Relaxed crystal structures

CsLa2CuSe6 (C2/m), relaxed in r2SCAN+rVV10:
{"group": "C2/m", "cell": {"a": 7.238, "b": 23.381, "c": 7.225, "beta": 105.58}, "sites": [["Cs", "4i", 0.2335, 0, 0.2377], ["La", "4g", 0, 0.3148, 0], ["La", "4h", 0, 0.1819, 0.5], ["Cu", "4h", 0, 0.3254, 0.5], ["Se", "8j", 0.7589, 0.2755, 0.2573], ["Se", "8j", 0.1446, 0.4026, 0.35], ["Se", "8j", 0.3504, 0.3898, 0.1405]]}

CsAc2CuSe6 (C2/m), relaxed in r2SCAN+rVV10:
{"group": "C2/m", "cell": {"a": 7.424, "b": 23.539, "c": 7.406, "beta": 105}, "sites": [["Cs", "4i", 0.2357, 0, 0.2404], ["Ac", "4g", 0, 0.3157, 0], ["Ac", "4h", 0, 0.1795, 0.5], ["Cu", "4h", 0, 0.326, 0.5], ["Se", "8j", 0.7626, 0.2764, 0.2615], ["Se", "8j", 0.1409, 0.404, 0.3512], ["Se", "8j", 0.3444, 0.395, 0.1438]]}

CsLa2CuSe6 (C2/m), relaxed in r2SCAN+rVV10:
{"group": "C2/m", "cell": {"a": 23.887, "b": 5.785, "c": 8.725, "beta": 100.54}, "sites": [["Cs", "4i", -0.0014, 0, 0.2579], ["La", "4i", 0.3201, 0, 0.1611], ["La", "4i", 0.3155, 0, 0.6564], ["Cu", "4i", 0.8201, 0, 0.9099], ["Se", "4i", 0.7757, 0, 0.1321], ["Se", "4i", 0.7739, 0, 0.643], ["Se", "8j", 0.3976, 0.2138, 0.9439], ["Se", "8j", 0.3939, 0.206, 0.4522]]}
